Relaxed surfaces of BaHfB2O6 (R-3)

Miller indices refer to the conventional cell with roughly a = 5.2 Å, c = 16.9 Å. A slab's termination, or an adsorbate's site, needn't be the most stable one. Unless it was free, the lattice is the bulk crystal's, which may come from another functional.

A (0001) slab (16 B, 8 Ba, 8 Hf and 48 O atoms), relaxed in r2SCAN:
80
Lattice="5.1633 0 0 0 8.9431 0 0 0 38.3625" pbc="T T F"
Ba 0.043 8.924 8.564
O 1.255 2.308 9.164
O 2.612 8.851 9.208
O 4.111 2.189 9.455
B 0.085 2.965 9.466
B 2.611 7.512 9.589
O 1.411 6.901 9.729
O 3.816 6.905 9.724
O 0.047 4.271 9.775
Hf 2.546 1.58 10.588
Hf 0.023 5.903 10.888
O 0.917 0.742 11.527
O 3.756 0.488 11.878
O 2.557 3.095 11.922
B 5.019 8.888 11.873
B 2.58 4.462 12.057
O 1.411 5.144 12.205
O 3.767 5.119 12.17
O 0.034 7.578 12.199
Ba 5.135 2.965 13.519
Ba 2.587 7.412 13.522
O 1.488 0.595 15.01
O 3.826 1.041 15.11
B 2.529 1.489 15.111
O 2.267 2.838 15.112
O 4.2 4.958 15.198
O 1.332 5.577 15.201
B 0.007 5.93 15.22
O 4.812 7.252 15.197
Hf 5.145 8.936 16.332
Hf 2.585 4.455 16.393
O 0.299 1.631 17.547
O 1.305 7.902 17.544
B 5.156 2.967 17.567
O 3.846 3.368 17.623
O 1.006 3.892 17.608
O 2.862 6.104 17.625
B 2.599 7.45 17.559
O 3.628 8.357 17.609
Ba 2.553 1.463 19.192
Ba 0.028 5.989 19.171
O 4.883 1.349 20.737
O 3.899 4.084 20.74
B 5.146 0.003 20.803
O 1.576 3.561 20.754
B 2.589 4.485 20.796
O 2.283 5.822 20.815
O 4.117 8.039 20.754
O 1.277 8.494 20.819
Hf 5.16 2.998 21.969
Hf 2.6 7.46 22.031
B 2.574 1.523 23.143
O 2.933 0.2 23.165
O 1.25 1.876 23.161
O 3.545 2.495 23.164
O 0.315 4.614 23.25
B 0.053 5.963 23.252
O 3.919 6.412 23.252
O 1.094 6.858 23.353
Ba 5.158 0.041 24.841
Ba 2.61 4.488 24.844
O 1.171 2.309 26.157
O 3.978 2.334 26.192
O 2.547 8.818 26.164
B 0.001 2.991 26.306
O 0.025 4.358 26.44
O 3.989 6.965 26.484
B 2.726 7.507 26.489
O 1.665 6.711 26.835
Hf 2.559 1.55 27.475
Hf 0.036 5.873 27.774
O 3.929 0.547 28.639
O 1.171 0.551 28.634
O 2.534 3.182 28.587
B 5.134 8.884 28.773
B 2.497 4.488 28.896
O 3.634 5.264 28.908
O 1.327 5.145 29.198
O 5.133 7.544 29.154
Ba 2.538 7.472 29.798
